Relaxed structures from a DFT study of C2H4 adsorbed on hydroxylated monoclinic ZrO2(-111), with 4.5 bridging OH per nm²

They can include metastable forms and reference structures, such as a clean host or a free molecule. Learned potentials proposed many of the starting structures, and made any amorphous part.

A slab (C2H16O78Zr36), relaxed in r2SCAN+rVV10 with the first 45 atoms held:
132
Lattice="11.9703 0 0 -4.9808 11.1149 0 0 0 31" pbc="T T F"
H 0.136 2.003 5.001
H 6.455 5.707 5.001
H 0.808 9.414 5
H 7.439 2.711 5.131
H 1.79 6.416 5.131
H -3.862 10.115 5.135
O -0.314 2.757 5.399
O 6.005 6.461 5.4
O 0.357 10.167 5.4
O 7.946 3.331 5.665
O 2.297 7.037 5.664
O -3.355 10.739 5.665
O 10.665 0.424 6.316
O 5.014 4.129 6.315
O -0.636 7.834 6.316
O 4.149 0.677 6.63
O 8.146 0.699 6.563
Zr 9.684 2.355 6.648
O -1.501 4.382 6.631
O 2.496 4.404 6.561
Zr 4.033 6.059 6.648
O -3.155 8.109 6.562
O 4.819 8.087 6.63
Zr -1.617 9.764 6.647
Zr 3.741 2.632 7.046
Zr -1.91 6.337 7.046
Zr 4.411 10.042 7.046
Zr 6.226 0.108 7.101
Zr 0.575 3.813 7.1
Zr 6.894 7.518 7.101
O 1.75 2.014 7.175
O 8.07 5.719 7.178
O 2.42 9.424 7.178
Zr 0.501 0.4 7.405
Zr 6.821 4.106 7.405
Zr 1.17 7.811 7.405
O 5.89 2.14 7.743
O 0.24 5.845 7.743
O 6.559 9.55 7.743
O -0.659 2.231 8.026
O 5.661 5.936 8.027
O 0.011 9.641 8.027
O 8.57 3.07 8.241
O 2.919 6.775 8.241
O -2.731 10.48 8.24
O 3.798 3.01 8.988
O -1.853 6.721 8.986
O 4.466 10.424 8.994
O 6.691 0.196 9.324
O 1.036 3.899 9.314
O 7.352 7.61 9.319
O 0.242 0.316 9.546
O 6.561 4.018 9.546
O 0.911 7.725 9.546
Zr 5.565 2.028 9.844
Zr -0.089 5.734 9.843
Zr 6.223 9.447 9.857
O 4.247 0.464 10.008
O -1.405 4.17 10.004
O 4.913 7.874 10.015
Zr -0.282 2.34 10.166
Zr 6.037 6.046 10.166
Zr 0.389 9.752 10.169
Zr 8.62 3.559 10.258
Zr 2.967 7.258 10.262
Zr -2.68 10.965 10.259
O 9.743 1.73 10.42
O 4.091 5.428 10.416
O -1.558 9.136 10.419
Zr 8.438 0.155 10.604
Zr 2.775 3.862 10.583
Zr -2.878 7.571 10.581
O 1.78 1.873 10.881
O 8.093 5.585 10.876
O 2.448 9.283 10.888
O 7.307 1.993 11.118
O 1.648 5.694 11.109
O -3.998 9.408 11.114
O 4.542 2.878 11.442
O -1.113 6.583 11.44
O 5.213 10.294 11.467
O -0.212 2.852 12.184
O 6.091 6.536 12.193
O 0.439 10.245 12.195
O 8.989 3.683 12.389
O 3.337 7.347 12.39
O -2.306 11.072 12.395
O 8.088 0.044 12.714
O 2.448 3.752 12.69
O -3.206 7.459 12.686
Zr 1.528 1.78 13.016
Zr 7.844 5.49 13.019
Zr 2.194 9.183 13.02
O 0.27 0.182 13.271
Zr 7.766 2.09 13.314
O 6.59 3.884 13.263
Zr 2.115 5.786 13.326
O 0.934 7.585 13.26
Zr -3.538 9.495 13.322
Zr 4.602 3.256 13.38
Zr -1.053 6.966 13.377
Zr 5.268 10.673 13.436
O 9.847 1.549 13.724
Zr -1.35 3.554 13.765
O 4.189 5.215 13.8
Zr 4.968 7.236 13.78
O -1.464 8.924 13.795
Zr -0.681 10.948 13.787
O 5.844 1.492 13.874
O 0.189 5.197 13.864
O 6.52 8.889 13.861
O 3.321 1.76 14.117
O -2.332 5.471 14.12
O 3.989 9.14 14.094
O 0.391 2.576 14.764
O 6.711 6.266 14.765
O 1.065 9.975 14.766
O 8.663 3.116 15.038
O 2.987 6.831 15.034
O -2.644 10.545 15.035
H 0.898 3.229 15.259
H 7.224 6.906 15.271
H 1.572 10.636 15.25
H 1.9 0.196 15.424
H 8.208 3.862 15.446
H 2.523 7.583 15.42
H 11.543 0.805 16
H 9.118 0.808 16.247
C 6.036 11.023 16.311
C 4.71 11.02 16.44
H 6.628 10.139 16.519
H 4.17 10.134 16.752

A slab (C2H16O78Zr36), relaxed in r2SCAN+rVV10 with the first 45 atoms held:
132
Lattice="11.9703 0 0 -4.9808 11.1149 0 0 0 31" pbc="T T F"
H 0.136 2.003 5.001
H 6.455 5.707 5.001
H 0.808 9.414 5
H 7.439 2.711 5.131
H 1.79 6.416 5.131
H -3.862 10.115 5.135
O -0.314 2.757 5.399
O 6.005 6.461 5.4
O 0.357 10.167 5.4
O 7.946 3.331 5.665
O 2.297 7.037 5.664
O -3.355 10.739 5.665
O 10.665 0.424 6.316
O 5.014 4.129 6.315
O -0.636 7.834 6.316
O 4.149 0.677 6.63
O 8.146 0.699 6.563
Zr 9.684 2.355 6.648
O -1.501 4.382 6.631
O 2.496 4.404 6.561
Zr 4.033 6.059 6.648
O -3.155 8.109 6.562
O 4.819 8.087 6.63
Zr -1.617 9.764 6.647
Zr 3.741 2.632 7.046
Zr -1.91 6.337 7.046
Zr 4.411 10.042 7.046
Zr 6.226 0.108 7.101
Zr 0.575 3.813 7.1
Zr 6.894 7.518 7.101
O 1.75 2.014 7.175
O 8.07 5.719 7.178
O 2.42 9.424 7.178
Zr 0.501 0.4 7.405
Zr 6.821 4.106 7.405
Zr 1.17 7.811 7.405
O 5.89 2.14 7.743
O 0.24 5.845 7.743
O 6.559 9.55 7.743
O -0.659 2.231 8.026
O 5.661 5.936 8.027
O 0.011 9.641 8.027
O 8.57 3.07 8.241
O 2.919 6.775 8.241
O -2.731 10.48 8.24
O 3.798 3.011 8.988
O -1.853 6.721 8.986
O 4.466 10.424 8.994
O 6.691 0.197 9.324
O 1.036 3.899 9.314
O 7.352 7.61 9.319
O 0.242 0.316 9.546
O 6.561 4.018 9.546
O 0.911 7.726 9.546
Zr 5.565 2.028 9.844
Zr -0.089 5.734 9.843
Zr 6.223 9.447 9.857
O 4.247 0.464 10.008
O -1.405 4.17 10.004
O 4.913 7.874 10.014
Zr -0.282 2.34 10.166
Zr 6.036 6.046 10.166
Zr 0.389 9.752 10.169
Zr 8.62 3.56 10.258
Zr 2.967 7.258 10.261
Zr -2.68 10.965 10.259
O 9.743 1.73 10.42
O 4.091 5.428 10.415
O -1.558 9.136 10.419
Zr 8.438 0.155 10.603
Zr 2.775 3.862 10.583
Zr -2.878 7.571 10.581
O 1.78 1.873 10.881
O 8.093 5.585 10.876
O 2.448 9.284 10.888
O 7.307 1.994 11.118
O 1.648 5.694 11.109
O -3.997 9.408 11.113
O 4.543 2.879 11.441
O -1.114 6.583 11.44
O 5.213 10.293 11.467
O -0.211 2.854 12.184
O 6.091 6.537 12.192
O 0.44 10.246 12.194
O 8.989 3.683 12.389
O 3.337 7.348 12.39
O -2.305 11.073 12.394
O 8.089 0.044 12.714
O 2.449 3.752 12.69
O -3.206 7.46 12.685
Zr 1.529 1.78 13.016
Zr 7.844 5.491 13.019
Zr 2.194 9.183 13.019
O 0.27 0.183 13.266
Zr 7.766 2.091 13.313
O 6.59 3.885 13.262
Zr 2.114 5.786 13.326
O 0.934 7.586 13.259
Zr -3.537 9.496 13.322
Zr 4.602 3.257 13.38
Zr -1.053 6.967 13.377
Zr 5.269 10.674 13.435
O 9.847 1.55 13.723
Zr -1.35 3.555 13.764
O 4.189 5.216 13.8
Zr 4.968 7.236 13.78
O -1.464 8.925 13.795
Zr -0.681 10.948 13.786
O 5.845 1.493 13.873
O 0.189 5.197 13.864
O 6.521 8.89 13.86
O 3.322 1.76 14.117
O -2.331 5.472 14.119
O 3.989 9.14 14.093
O 0.391 2.574 14.764
O 6.71 6.267 14.765
O 1.065 9.974 14.766
O 8.663 3.116 15.038
O 2.985 6.832 15.034
O -2.645 10.546 15.034
H 0.897 3.225 15.262
H 7.222 6.909 15.27
H 1.574 10.632 15.252
H 1.9 0.198 15.424
H 8.21 3.863 15.446
H 2.52 7.583 15.421
H 11.527 0.818 15.998
H 9.105 0.794 16.241
C 6.031 11.03 16.311
C 4.705 11.012 16.439
H 6.636 10.156 16.523
H 4.173 10.122 16.756

A slab (C2H16O78Zr36), relaxed in r2SCAN+rVV10 with the first 45 atoms held:
132
Lattice="11.9703 0 0 -4.9808 11.1149 0 0 0 31" pbc="T T F"
H 0.136 2.003 5.001
H 6.455 5.707 5.001
H 0.808 9.414 5
H 7.439 2.711 5.131
H 1.79 6.416 5.131
H -3.862 10.115 5.135
O -0.314 2.757 5.399
O 6.005 6.461 5.4
O 0.357 10.167 5.4
O 7.946 3.331 5.665
O 2.297 7.037 5.664
O -3.355 10.739 5.665
O 10.665 0.424 6.316
O 5.014 4.129 6.315
O -0.636 7.834 6.316
O 4.149 0.677 6.63
O 8.146 0.699 6.563
Zr 9.684 2.355 6.648
O -1.501 4.382 6.631
O 2.496 4.404 6.561
Zr 4.033 6.059 6.648
O -3.155 8.109 6.562
O 4.819 8.087 6.63
Zr -1.617 9.764 6.647
Zr 3.741 2.632 7.046
Zr -1.91 6.337 7.046
Zr 4.411 10.042 7.046
Zr 6.226 0.108 7.101
Zr 0.575 3.813 7.1
Zr 6.894 7.518 7.101
O 1.75 2.014 7.175
O 8.07 5.719 7.178
O 2.42 9.424 7.178
Zr 0.501 0.4 7.405
Zr 6.821 4.106 7.405
Zr 1.17 7.811 7.405
O 5.89 2.14 7.743
O 0.24 5.845 7.743
O 6.559 9.55 7.743
O -0.659 2.231 8.026
O 5.661 5.936 8.027
O 0.011 9.641 8.027
O 8.57 3.07 8.241
O 2.919 6.775 8.241
O -2.731 10.48 8.24
O 3.798 3.009 8.989
O -1.852 6.72 8.986
O 4.466 10.423 8.995
O 6.691 0.196 9.324
O 1.037 3.899 9.315
O 7.351 7.61 9.319
O 0.241 0.316 9.546
O 6.561 4.017 9.545
O 0.912 7.725 9.546
Zr 5.565 2.028 9.845
Zr -0.088 5.734 9.843
Zr 6.222 9.447 9.857
O 4.248 0.464 10.01
O -1.405 4.17 10.005
O 4.913 7.874 10.016
Zr -0.283 2.34 10.166
Zr 6.037 6.045 10.165
Zr 0.389 9.752 10.171
Zr 8.62 3.558 10.258
Zr 2.967 7.259 10.262
Zr -2.68 10.966 10.258
O 9.742 1.729 10.418
O 4.09 5.428 10.415
O -1.558 9.136 10.419
Zr 8.437 0.155 10.605
Zr 2.775 3.862 10.585
Zr -2.877 7.57 10.579
O 1.779 1.872 10.883
O 8.094 5.584 10.875
O 2.447 9.283 10.89
O 7.307 1.993 11.119
O 1.649 5.695 11.11
O -3.997 9.408 11.111
O 4.543 2.879 11.442
O -1.112 6.583 11.439
O 5.213 10.295 11.468
O -0.214 2.85 12.185
O 6.09 6.527 12.191
O 0.438 10.244 12.196
O 8.988 3.682 12.388
O 3.338 7.352 12.392
O -2.307 11.072 12.395
O 8.086 0.042 12.713
O 2.446 3.751 12.691
O -3.205 7.457 12.682
Zr 1.524 1.779 13.019
Zr 7.843 5.489 13.018
Zr 2.194 9.185 13.023
O 0.269 0.179 13.278
Zr 7.766 2.089 13.317
O 6.59 3.882 13.268
Zr 2.115 5.786 13.326
O 0.935 7.585 13.261
Zr -3.537 9.494 13.315
Zr 4.601 3.255 13.381
Zr -1.053 6.967 13.376
Zr 5.271 10.671 13.437
O 9.843 1.545 13.719
Zr -1.351 3.557 13.765
O 4.189 5.214 13.796
Zr 4.968 7.237 13.776
O -1.467 8.924 13.796
O 6.518 8.875 13.83
Zr -0.683 10.948 13.787
O 5.842 1.49 13.874
O 0.189 5.197 13.864
O 3.319 1.759 14.118
O -2.332 5.474 14.119
O 3.987 9.147 14.108
O 0.384 2.574 14.767
O 6.709 6.266 14.766
O 1.058 9.971 14.768
O 8.674 3.12 15.034
O 2.991 6.831 15.034
O -2.654 10.546 15.036
H 0.894 3.227 15.26
H 7.224 6.902 15.274
H 1.565 10.623 15.264
H 1.889 0.205 15.409
H 8.223 3.868 15.442
H 2.531 7.583 15.424
H 10.953 1.229 16.228
C 10.339 0.347 16.362
H 9.269 0.512 16.428
H 6.964 10.091 16.407
C 5.892 10.246 16.451
H 5.274 9.364 16.581

A slab (C2H16O78Zr36), relaxed in r2SCAN+rVV10 with the first 45 atoms held:
132
Lattice="11.9703 0 0 -4.9808 11.1149 0 0 0 31" pbc="T T F"
H 0.136 2.003 5.001
H 6.455 5.707 5.001
H 0.808 9.414 5
H 7.439 2.711 5.131
H 1.79 6.416 5.131
H -3.862 10.115 5.135
O -0.314 2.757 5.399
O 6.005 6.461 5.4
O 0.357 10.167 5.4
O 7.946 3.331 5.665
O 2.297 7.037 5.664
O -3.355 10.739 5.665
O 10.665 0.424 6.316
O 5.014 4.129 6.315
O -0.636 7.834 6.316
O 4.149 0.677 6.63
O 8.146 0.699 6.563
Zr 9.684 2.355 6.648
O -1.501 4.382 6.631
O 2.496 4.404 6.561
Zr 4.033 6.059 6.648
O -3.155 8.109 6.562
O 4.819 8.087 6.63
Zr -1.617 9.764 6.647
Zr 3.741 2.632 7.046
Zr -1.91 6.337 7.046
Zr 4.411 10.042 7.046
Zr 6.226 0.108 7.101
Zr 0.575 3.813 7.1
Zr 6.894 7.518 7.101
O 1.75 2.014 7.175
O 8.07 5.719 7.178
O 2.42 9.424 7.178
Zr 0.501 0.4 7.405
Zr 6.821 4.106 7.405
Zr 1.17 7.811 7.405
O 5.89 2.14 7.743
O 0.24 5.845 7.743
O 6.559 9.55 7.743
O -0.659 2.231 8.026
O 5.661 5.936 8.027
O 0.011 9.641 8.027
O 8.57 3.07 8.241
O 2.919 6.775 8.241
O -2.731 10.48 8.24
O 3.798 3.01 8.989
O -1.852 6.72 8.986
O 4.466 10.423 8.995
O 6.691 0.197 9.324
O 1.037 3.899 9.315
O 7.351 7.61 9.319
O 0.242 0.316 9.546
O 6.561 4.017 9.545
O 0.912 7.725 9.546
Zr 5.565 2.028 9.844
Zr -0.088 5.734 9.843
Zr 6.222 9.447 9.857
O 4.248 0.464 10.01
O -1.405 4.17 10.005
O 4.913 7.874 10.016
Zr -0.283 2.34 10.166
Zr 6.037 6.045 10.165
Zr 0.39 9.752 10.171
Zr 8.62 3.559 10.258
Zr 2.967 7.259 10.261
Zr -2.68 10.966 10.258
O 9.743 1.729 10.418
O 4.09 5.428 10.415
O -1.558 9.136 10.419
Zr 8.437 0.155 10.605
Zr 2.775 3.862 10.585
Zr -2.877 7.57 10.579
O 1.779 1.873 10.883
O 8.094 5.584 10.875
O 2.447 9.284 10.89
O 7.307 1.994 11.119
O 1.65 5.695 11.11
O -3.997 9.409 11.111
O 4.543 2.879 11.442
O -1.112 6.583 11.439
O 5.213 10.295 11.468
O -0.214 2.85 12.185
O 6.09 6.527 12.191
O 0.438 10.244 12.196
O 8.988 3.682 12.388
O 3.339 7.353 12.392
O -2.307 11.072 12.395
O 8.085 0.042 12.713
O 2.446 3.751 12.691
O -3.205 7.457 12.682
Zr 1.524 1.78 13.019
Zr 7.843 5.489 13.018
Zr 2.195 9.185 13.023
O 0.269 0.179 13.277
Zr 7.765 2.089 13.316
O 6.59 3.882 13.268
Zr 2.115 5.786 13.325
O 0.935 7.585 13.26
Zr -3.537 9.494 13.316
Zr 4.601 3.256 13.381
Zr -1.053 6.968 13.376
Zr 5.271 10.672 13.438
O 9.843 1.546 13.719
Zr -1.351 3.558 13.764
O 4.188 5.215 13.797
Zr 4.968 7.237 13.777
O -1.467 8.925 13.796
O 6.518 8.875 13.833
Zr -0.683 10.948 13.787
O 5.842 1.491 13.874
O 0.189 5.197 13.863
O 3.319 1.76 14.118
O -2.332 5.474 14.118
O 3.987 9.147 14.109
O 0.385 2.575 14.766
O 6.71 6.268 14.765
O 1.058 9.971 14.767
O 8.673 3.12 15.033
O 2.991 6.831 15.034
O -2.654 10.546 15.036
H 0.895 3.229 15.257
H 7.225 6.907 15.269
H 1.565 10.622 15.265
H 1.888 0.205 15.409
H 8.222 3.869 15.44
H 2.531 7.584 15.423
H 10.939 1.24 16.242
C 10.335 0.35 16.37
H 9.263 0.501 16.43
H 6.976 10.114 16.42
C 5.902 10.255 16.457
H 5.295 9.366 16.583
